Relaxed structures: amorphous Ni56Si23Mo14B7

A learned potential made each cell by melting and quenching, and DFT then relaxed it at 0 K.

A cell of the glass, with its volume free (B6Mo14Ni55Si23), relaxed in r2SCAN:
98
Lattice="10.3489 0 0 0 10.3489 0 0 0 10.3489" pbc="T T T"
Ni 5.968 0.739 0.102
Ni 1.148 7.544 0.14
Ni 2.05 1.732 0.224
Mo 9.066 3.87 0.247
Ni 7.145 5.616 0.467
Ni 3.13 6.03 0.787
Ni 4.447 8.897 0.761
Si 9.713 8.802 0.91
Ni 10.026 0.747 1.092
Si 3.906 0.773 1.094
Ni 1.712 9.722 1.144
Ni 7.716 9.912 1.137
Ni 5.104 2.719 1.331
Si 5.091 5.135 1.42
Si 6.313 7.735 1.431
Si 7.989 1.77 1.513
Ni 0.504 2.954 1.578
Ni 2.931 3.6 1.701
Ni 0.841 5.336 1.682
Ni 7.179 3.776 1.917
Si 8.892 6.129 1.908
Si 2.576 7.807 2.023
Si 1.634 1.155 2.553
Ni 0.381 7.583 2.565
Ni 8.216 8.21 2.681
Ni 4.631 7.294 2.85
Ni 5.969 9.486 2.901
Ni 3.522 9.741 2.89
Ni 6.842 5.981 2.982
Ni 6.398 1.626 3.115
Ni 9.37 4.31 3.127
Ni 3.766 1.878 3.429
Ni 9.445 1.903 3.358
Ni 5.234 4.161 3.432
Mo 2.908 5.434 3.353
Ni 0.023 9.871 3.398
Si 8.074 0.038 3.482
Mo 1.318 3.338 3.954
B 4.848 0.339 4.134
Si 7.453 3.636 4.138
Si 0.561 5.743 4.125
Ni 8.915 6.662 4.279
B 0.081 8.09 4.499
Mo 2.278 7.681 4.595
Ni 6.568 7.79 4.611
Ni 2.251 0.212 4.664
Si 3.774 3.637 4.988
Si 4.613 6.496 5.033
Ni 6.547 0.124 5.136
Si 0.169 1.067 5.22
Ni 5.748 2.503 5.222
Ni 4.5 8.903 5.198
Ni 8.781 9.046 5.23
Ni 8.207 1.856 5.501
Ni 6.58 5.242 5.505
Mo 9.279 4.503 5.848
Ni 2.337 2.207 5.948
Ni 4.383 0.764 6.099
Ni 0.65 9.326 6.051
Mo 1.995 4.952 6.197
B 7.058 3.456 6.33
Si 7.947 7.069 6.253
Mo 0.237 6.81 6.493
Si 2.856 9.546 6.695
Ni 7.073 9.184 6.896
Si 0.475 2.876 6.988
Ni 5.744 6.963 6.969
Ni 3.318 7.3 6.987
Ni 4.349 3.008 7.088
Mo 9.161 0.521 7.439
Ni 1.418 0.79 7.608
Mo 6.416 1.49 7.625
Si 4.123 5.222 7.59
B 3.404 1.294 7.77
Mo 8.464 3.207 7.993
Ni 6.114 4.33 8.012
Mo 9.261 8.406 8.177
Ni 1.475 8.55 8.243
Mo 4.959 9.347 8.224
Ni 2.34 3.162 8.335
Ni 0.216 4.769 8.35
Mo 8.03 5.792 8.358
B 6.837 7.874 8.426
B 0.497 6.764 8.68
Ni 2.307 5.89 8.826
Si 7.297 9.828 9.117
Ni 0.131 2.259 9.232
Ni 2.949 10.215 9.344
Ni 4.297 1.928 9.363
Mo 5.301 6.673 9.46
Si 3.193 7.907 9.539
Si 0.466 10.288 9.469
Ni 8.275 1.401 9.715
Ni 4.189 4.244 9.76
Si 6.491 3.08 9.891
Si 1.591 4.13 10.226
Ni 9.63 6.214 10.153
Ni 7.851 7.831 10.195

A cell of the glass, with its volume free (B8Mo14Ni57Si23), relaxed in r2SCAN:
102
Lattice="10.4814 0 0 0 10.4814 0 0 0 10.4814" pbc="T T T"
Si 1.199 4.964 0.117
Si 1.507 8.586 0.104
Si 6.366 4.726 0.174
Ni 3.864 4.345 0.341
Ni 7.97 2.873 0.551
Ni 8.562 5.278 0.623
Ni 2.629 6.594 0.676
Ni 0.153 6.832 0.819
Mo 4.186 8.869 1.038
Ni 7.213 9.166 1.233
Ni 10.124 9.273 1.347
Ni 1.99 0.12 1.395
Si 8.563 7.386 1.415
Ni 10.31 1.445 1.488
Si 5.577 0.634 1.719
Ni 10.316 3.877 1.682
Ni 4.993 6.126 1.658
Si 3.243 2.06 1.856
Mo 5.486 3.384 2.06
Ni 2.204 4.469 2.159
Si 8.699 0.178 2.461
Si 8.178 3.939 2.58
B 3.719 10.352 2.565
Si 5.902 7.899 2.674
Ni 7.26 1.827 2.881
Ni 9.478 6.018 2.903
Si 1.871 8.879 2.937
B 4.093 4.928 2.958
Ni 2.947 6.925 2.961
Ni 6.93 5.781 3.103
Si 1.066 2.488 3.238
Ni 8.696 8.487 3.41
Ni 0.321 10.472 3.412
Ni 6.683 9.986 3.519
Ni 2.531 0.851 3.806
Ni 3.421 3.224 3.822
Ni 4.942 1.274 3.87
Ni 9.407 2.506 3.974
Ni 0.444 4.485 4.163
Ni 4.856 6.246 4.287
Ni 0.728 7.158 4.305
Mo 4.155 9.001 4.287
Si 2.459 5.289 4.464
Mo 5.925 3.84 4.583
Ni 8.53 4.693 4.661
Ni 6.7 7.795 4.718
Ni 8.725 0.367 4.784
Si 6.932 1.547 5.118
Si 8.875 6.851 5.106
Si 10.191 9.089 5.073
Ni 1.817 9.425 5.341
Ni 0.508 1.216 5.47
B 4.077 2.623 5.591
Ni 2.902 7.153 5.588
Ni 2.01 3.107 5.783
Ni 3.694 0.756 5.915
Ni 6.823 5.742 5.995
Mo 5.904 9.855 5.959
Ni 8.207 8.975 6.055
Si 10.207 3.605 6.16
B 9.207 1.707 6.318
Si 5.079 7.376 6.349
Ni 7.886 3.274 6.352
Mo 4.19 4.694 6.361
Ni 1.295 5.512 6.594
Ni 5.675 2.279 6.853
Ni 9.123 5.451 6.943
Ni 10.303 7.652 6.854
Ni 3.449 9.021 7.066
Si 1.88 0.398 7.211
B 6.308 4.229 7.182
B 1.92 7.359 7.301
Mo 9.749 10.303 7.443
B 1.698 3.844 7.668
Ni 0.565 2.104 7.832
Mo 7.558 7.621 7.766
Si 4.928 0.452 7.982
Mo 3.311 2.407 8.003
Ni 5.661 6.011 8.131
Ni 7.301 10.372 8.087
Ni 8.639 2.068 8.277
Ni 1.242 9.01 8.28
Ni 0.01 4.309 8.67
Mo 5.308 8.557 8.675
Ni 5.184 3.803 8.821
Ni 7.651 4.406 8.765
Ni 2.795 5.093 8.753
Ni 0.85 6.641 8.931
Ni 3.021 7.69 9.038
Si 9.145 6.145 9.105
Si 6.597 2.091 9.24
Mo 9.365 8.606 9.501
Mo 3.089 10.408 9.524
B 7.198 9.035 9.645
Ni 0.477 0.341 9.784
Si 10 2.551 10.029
Si 4.548 6.414 9.977
Ni 5.84 0.033 10.105
Mo 1.988 2.619 10.171
Mo 8.444 0.459 10.331
Ni 6.889 6.997 10.282
Ni 4.554 2.038 10.442

A cell of the glass, with its volume free (B6Mo14Ni55Si23), relaxed in r2SCAN:
98
Lattice="10.3645 0 0 0 10.3645 0 0 0 10.3645" pbc="T T T"
Mo 8.402 3.194 0.154
Ni 7.208 5.705 0.227
Ni 9.67 5.665 0.26
Ni 6.763 8.048 0.492
Si 7.738 10.168 0.622
B 5.213 6.337 0.727
Ni 2.699 2.883 1.004
Ni 9.297 8.078 0.996
Ni 9.944 0.015 1.055
Mo 1.418 7.138 1.202
Si 6.142 2.163 1.323
Ni 4.025 8.109 1.389
Si 0.509 2.011 1.518
Ni 3.849 0.372 1.614
Ni 0.731 4.319 1.66
Ni 5.975 4.495 1.763
Mo 3.5 5.527 2.032
Si 5.696 9.339 2.015
Mo 1.608 9.5 2.078
Ni 8.648 4.509 2.249
Mo 8.413 1.803 2.274
B 10.084 6.034 2.27
Si 8.035 6.772 2.326
Ni 4.391 2.602 2.62
Ni 5.763 6.978 2.602
Ni 7.957 9.412 2.701
Si 2.393 3.674 3.241
Ni 5.945 0.76 3.267
Ni 2.132 1.447 3.346
Ni 10.067 0.318 3.44
Ni 1.345 5.73 3.538
Mo 10.259 7.984 3.549
Ni 10.357 3.022 3.664
Mo 3.048 7.613 3.713
Si 4.969 4.46 3.84
Ni 6.597 2.944 3.853
Ni 7.018 5.372 3.948
Si 3.796 0.04 4.005
B 8.442 3.6 4.039
Ni 5.449 8.848 4.245
Ni 7.681 7.712 4.448
Mo 9.42 5.63 4.499
Ni 1.586 9.599 4.592
Si 7.339 10.135 4.809
Ni 8.516 1.766 5.031
Si 5.438 6.743 5.01
Ni 4.341 2.592 5.101
Si 0.562 1.366 5.24
Ni 1.918 3.113 5.332
Mo 3.256 5.371 5.331
B 0.975 4.906 5.542
Mo 1.346 7.211 5.731
Ni 5.295 0.326 5.838
Ni 2.776 0.832 5.91
Ni 7.716 4.078 5.911
Mo 9.595 9.735 5.889
Si 6.435 2.245 6.039
Ni 3.538 8.858 5.965
Ni 9.997 3.35 6.237
Si 8.895 7.462 6.308
Ni 7.072 6.228 6.57
Ni 6.821 8.663 6.605
B 9.366 1.493 6.939
Mo 5.164 4.361 6.881
Ni 10.011 5.654 6.899
Si 1.51 9.639 7.037
Ni 7.593 0.525 7.135
Si 3.158 2.558 7.194
Ni 4.773 7.125 7.171
Ni 1.615 4.206 7.509
Ni 0.975 1.521 7.573
Si 5.05 9.442 7.726
Ni 0.077 8.036 7.767
Ni 5.175 1.785 7.909
Ni 7.929 2.733 7.893
Si 3.142 5.814 7.918
Ni 2.673 8.094 8.16
Ni 3.226 0.245 8.341
Si 7.24 4.778 8.39
Si 9.732 4.192 8.527
Ni 8.649 6.528 8.646
Si 6.505 7.442 8.639
Ni 1.024 6.162 8.918
Mo 8.358 9.147 8.852
Ni 3.6 3.681 9.055
Mo 9.472 1.135 9.218
Ni 5.262 5.638 9.152
Ni 6.855 1.211 9.556
Ni 0.733 9.228 9.641
B 10.114 7.5 9.691
Ni 0.815 3.071 9.752
Ni 5.909 3.414 9.773
Ni 3.39 6.677 10.006
Ni 5.13 9.86 9.979
Si 4.181 1.669 10.058
Si 2.92 9.136 10.171
Si 2.124 4.839 10.328
Ni 1.828 0.865 10.363

A cell of the glass, with its volume free (B8Mo14Ni57Si23), relaxed in r2SCAN:
102
Lattice="10.4524 0 0 0 10.4524 0 0 0 10.4524" pbc="T T T"
B 5.961 8.834 0.014
Ni 3.53 1.553 0.12
Ni 0.517 6.483 0.26
Mo 0.533 1.831 0.465
Ni 6.471 5.246 0.626
Ni 2.684 5.529 0.558
Ni 4.455 7.412 0.595
Si 5.926 1.762 0.743
Ni 0.377 9.312 0.834
Ni 4.523 3.555 1.177
B 4.552 5.527 1.213
Si 7.263 7.367 1.173
Si 2.154 7.857 1.254
Mo 9.253 4.295 1.447
Mo 8.552 1.425 1.65
Ni 8.442 9.381 1.66
Si 1.25 4.465 1.903
Mo 5.49 9.83 1.902
Mo 2.61 10.389 1.9
B 4.249 1.409 2.145
Ni 7 3.389 2.054
Ni 2.526 2.473 2.258
Mo 9.725 7.098 2.307
Si 0.213 0.383 2.603
Ni 5.456 6.602 2.665
Ni 0.222 2.629 2.923
Ni 3.641 8.251 2.921
Ni 3.349 4.723 2.984
Ni 1.803 6.481 3.049
Ni 5.885 1.706 3.206
Mo 7.824 5.555 3.182
Si 5.498 4.442 3.345
Ni 7.32 8.081 3.327
Si 7.33 10.433 3.518
Mo 1.377 8.97 3.724
Si 8.647 3.046 3.805
Ni 10.351 5.05 3.767
Si 9.331 8.971 3.897
B 1.84 3.355 4
Ni 4.095 0.148 4.08
Ni 1.772 1.181 4.289
Si 5.432 8.627 4.289
Ni 9.337 0.879 4.435
Mo 3.99 2.632 4.504
Si 3.841 6.539 4.475
Ni 6.754 3.492 4.904
Si 0.516 6.94 4.879
Ni 6.246 6.504 5.025
Ni 8.706 6.96 5.185
Ni 0.15 3.288 5.255
Ni 6.88 1.138 5.432
Ni 3.456 8.643 5.432
Mo 2.184 4.976 5.487
Ni 7.597 9.226 5.513
B 2.063 2.703 5.721
Ni 4.804 4.666 5.774
Si 8.418 4.797 5.789
Ni 10.039 8.925 6.049
Si 1.665 9.834 6.097
Si 5.166 0.01 6.327
Ni 8.651 2.529 6.287
Ni 3.125 1.108 6.416
Ni 0.601 1.278 6.493
B 7.287 7.477 6.538
Ni 5.514 8.287 6.609
Si 8.971 0.358 6.711
Ni 0.001 5.646 6.67
Ni 5.203 2.371 6.76
Ni 3.718 6.544 6.828
Ni 1.549 7.615 6.851
Si 0.839 3.538 7.367
Ni 3.224 3.566 7.409
Ni 6.898 3.867 7.445
Ni 5.953 6.112 7.504
B 5.014 4.376 7.711
Ni 8.335 6.321 7.69
Ni 3.21 9.465 7.797
Ni 9.138 4.108 8.027
Mo 7.095 1.277 8.095
Mo 8.119 8.964 8.098
Ni 0.33 9.708 8.299
Ni 2.002 5.499 8.382
Si 4.281 1.003 8.489
Ni 9.8 1.786 8.494
Si 10.433 7.121 8.512
Ni 1.916 1.838 8.622
Ni 5.734 9.569 8.564
Si 4.365 7.64 8.716
B 6.98 5.11 9.058
Ni 5.253 2.974 9.236
Ni 4.56 5.403 9.421
Ni 6.692 7.279 9.431
Ni 2.111 7.876 9.411
Si 2.971 3.618 9.785
Mo 0.373 4.066 9.79
Si 1.93 10.291 9.831
Si 9.261 0.066 9.945
Mo 7.93 2.96 9.965
Ni 8.694 5.685 9.986
Ni 9.079 8.052 10.164
Ni 3.999 9.604 10.191
Ni 7.08 0.058 10.304

A cell of the glass, with its volume free (B6Mo14Ni55Si23), relaxed in r2SCAN:
98
Lattice="10.3709 0 0 0 10.3709 0 0 0 10.3709" pbc="T T T"
Ni 8.193 0.28 0.167
Si 3.979 8.271 0.161
Ni 6.142 9.089 0.207
Ni 0.42 10.283 0.367
Ni 9.511 4.629 0.51
Ni 10.107 2.213 0.57
Ni 3.295 3.473 0.726
Ni 4.878 0.976 0.798
Ni 9.8 7.842 0.831
Si 1.997 1.539 0.944
Ni 7.502 6.995 0.929
Ni 1.873 8.327 1.136
Mo 5.389 5.44 1.34
B 7.974 9.054 1.309
Si 6.982 1.836 1.529
Ni 1.08 5.914 1.544
Ni 7.541 4.06 1.891
Ni 4.156 9.467 2.051
Ni 1.159 3.53 2.156
Si 9.199 6.075 2.272
Ni 3.591 7.012 2.255
Ni 5.232 3.206 2.411
Si 3.043 4.857 2.422
Si 5.828 7.783 2.353
Ni 8.809 0.475 2.458
Si 0.184 9.373 2.464
Ni 6.614 9.906 2.638
Si 9.406 2.729 2.737
Ni 0.802 1.121 2.782
Ni 3.084 2.183 2.835
Ni 8.566 8.26 2.927
Si 4.998 1.013 3.091
Ni 7.185 6.199 3.228
Si 2.512 8.717 3.406
Ni 0.626 7.46 3.511
Si 0.497 5.057 3.725
Mo 4.996 5.221 4.006
Mo 7.194 1.998 4.103
Ni 8.63 4.29 4.242
Ni 4.594 8.289 4.207
B 7.844 10.149 4.199
Ni 3.349 0.206 4.401
Ni 2.43 4.044 4.449
Ni 9.632 1.102 4.635
Si 1.71 1.823 4.732
Ni 9.194 6.586 4.776
Ni 6.934 8.272 4.767
Mo 2.738 6.593 4.95
Ni 9.283 8.962 5.007
Mo 4.526 2.495 5.118
Ni 5.635 0.035 5.157
Mo 1.143 9.659 5.333
Si 7.082 5.875 5.438
Ni 0.672 5.271 5.888
Si 9.138 2.908 5.993
Ni 6.792 3.664 6.101
Ni 5.171 6.97 6.125
Ni 7.881 0.126 6.173
B 6.377 1.636 6.213
Mo 3.349 8.893 6.413
Mo 4.343 4.57 6.479
Ni 0.201 1.286 6.837
Mo 1.801 3.365 6.752
Ni 8.867 5.072 6.77
Mo 3.074 1.133 6.899
Mo 0.534 7.623 6.86
Si 5.943 9.005 6.892
Mo 8.265 7.754 6.987
B 9.662 9.671 6.953
Mo 2.748 6.196 7.426
Ni 7.736 2.002 7.703
Ni 5.268 2.411 7.716
Ni 6.601 5.615 7.684
Si 1.311 9.991 8.021
B 7.863 4.039 8.245
Ni 9.777 3.279 8.32
Ni 0.787 5.171 8.424
Ni 4.694 7.467 8.519
Ni 7.46 9.712 8.464
Ni 4.737 10.011 8.627
Ni 3.072 3.832 8.746
Ni 2.453 8.281 8.819
Si 9.546 1.044 8.939
Ni 9.836 8.893 8.878
Ni 1.435 1.831 8.982
Mo 9.003 6.294 8.981
Si 4.912 5.092 9.112
Si 6.729 7.308 9.198
Si 3.81 1.764 9.347
Si 6.354 1.115 9.396
Si 0.955 6.987 9.774
Ni 7.935 2.737 9.982
Ni 7.158 4.949 9.975
B 8.24 8.54 10.023
Ni 2.777 10.275 10.048
Si 1.206 3.91 10.22
Ni 5.51 3.152 10.262
Ni 3.148 6.063 10.284

A cell of the glass, with its volume free (B8Mo14Ni57Si23), relaxed in r2SCAN:
102
Lattice="10.4675 0 0 0 10.4675 0 0 0 10.4675" pbc="T T T"
Mo 4.475 0.79 0.138
Ni 9.661 2.479 0.215
Ni 2.085 6.561 0.2
Si 7.881 6.976 0.188
B 7.37 3.091 0.309
B 4.159 4.44 0.632
Ni 6.778 5.049 0.607
Mo 2.741 2.543 0.824
Ni 3.384 8.778 0.928
B 0.776 1.011 0.982
Si 9.23 10.272 1.094
Ni 0.267 5.019 1.153
Ni 0.805 9.233 1.275
Si 8.767 4.171 1.501
Ni 5.85 7.397 1.481
Mo 5.435 2.865 1.628
Ni 7.203 9.487 1.74
B 5.952 0.644 1.827
Ni 2.579 4.813 1.784
Ni 9.21 7.997 1.876
Si 3.488 6.89 1.995
Mo 7.926 1.64 2.172
Ni 0.55 2.7 2.267
Ni 4.988 5.282 2.317
Ni 0.984 6.856 2.386
Mo 2.518 0.448 2.461
Ni 4.858 9.572 2.563
Ni 10.445 0.486 2.954
Ni 7.242 4.094 3.064
Ni 9.205 5.754 3.125
Si 7.402 7.577 3.12
Ni 2.513 8.483 3.297
Ni 2.894 2.992 3.387
Si 0.949 4.743 3.419
Ni 4.82 1.371 3.505
Si 0.251 8.756 3.513
Si 9.2 3.104 3.816
Ni 8.59 9.432 3.832
Si 6.561 0.037 3.89
Ni 4.666 7.457 3.902
Ni 2.887 5.759 4.002
Ni 5.082 3.852 4.157
Ni 6.475 5.954 4.244
B 3.047 1.113 4.483
Ni 7.038 2.207 4.629
Mo 0.948 2.424 4.879
Ni 0.962 7.156 4.855
Ni 3.91 9.641 4.872
Ni 1.507 10.225 4.941
Ni 6.476 8.533 5.04
Si 9.776 0.452 5.147
B 2.975 7.643 5.138
B 4.281 2.365 5.163
Ni 10.144 4.798 5.229
Ni 8.576 6.987 5.18
Si 7.873 4.655 5.334
Si 4.629 5.688 5.521
Ni 7.697 0.008 5.895
Ni 5.311 0.819 5.879
Ni 3.267 3.906 5.866
Ni 9.756 8.864 6.109
Mo 9.004 2.52 6.293
Ni 2.806 1.618 6.414
Ni 2.421 6.085 6.526
Mo 5.882 3.531 6.616
Ni 6.708 6.272 6.691
Si 10.379 6.571 6.699
Mo 4.617 7.908 6.69
Ni 0.563 0.543 7.126
Mo 1.12 3.749 7.118
Si 7.462 8.492 7.09
Mo 1.828 8.571 7.117
Si 3.733 10.188 7.306
Ni 8.985 4.839 7.385
Si 6.828 1.486 7.495
B 3.69 3.398 7.79
Ni 4.658 5.366 7.824
Ni 8.64 0.317 8.071
Ni 4.621 1.581 8.096
Ni 6.018 9.901 8.179
Ni 8.672 7.046 8.322
Si 10.052 8.881 8.348
Si 10.011 2.172 8.482
Ni 0.851 6.045 8.597
Si 3.092 6.757 8.59
Si 6.947 5.203 8.666
Ni 7.882 3.03 8.778
Mo 2.133 1.965 8.862
Ni 6.192 7.45 8.884
Ni 3.891 8.825 9.089
Ni 2.931 4.488 9.391
Mo 5.347 3.381 9.556
Ni 10.422 0.261 9.685
Si 0.765 4.021 9.738
Si 1.614 8.492 9.674
Ni 9.056 5.056 9.849
Ni 8.244 9.072 9.826
Ni 2.21 0.063 10.315
Mo 7.135 0.956 10.252
Ni 4.57 6.167 10.284
Ni 10.192 7.309 10.344
Si 5.777 9.069 10.433
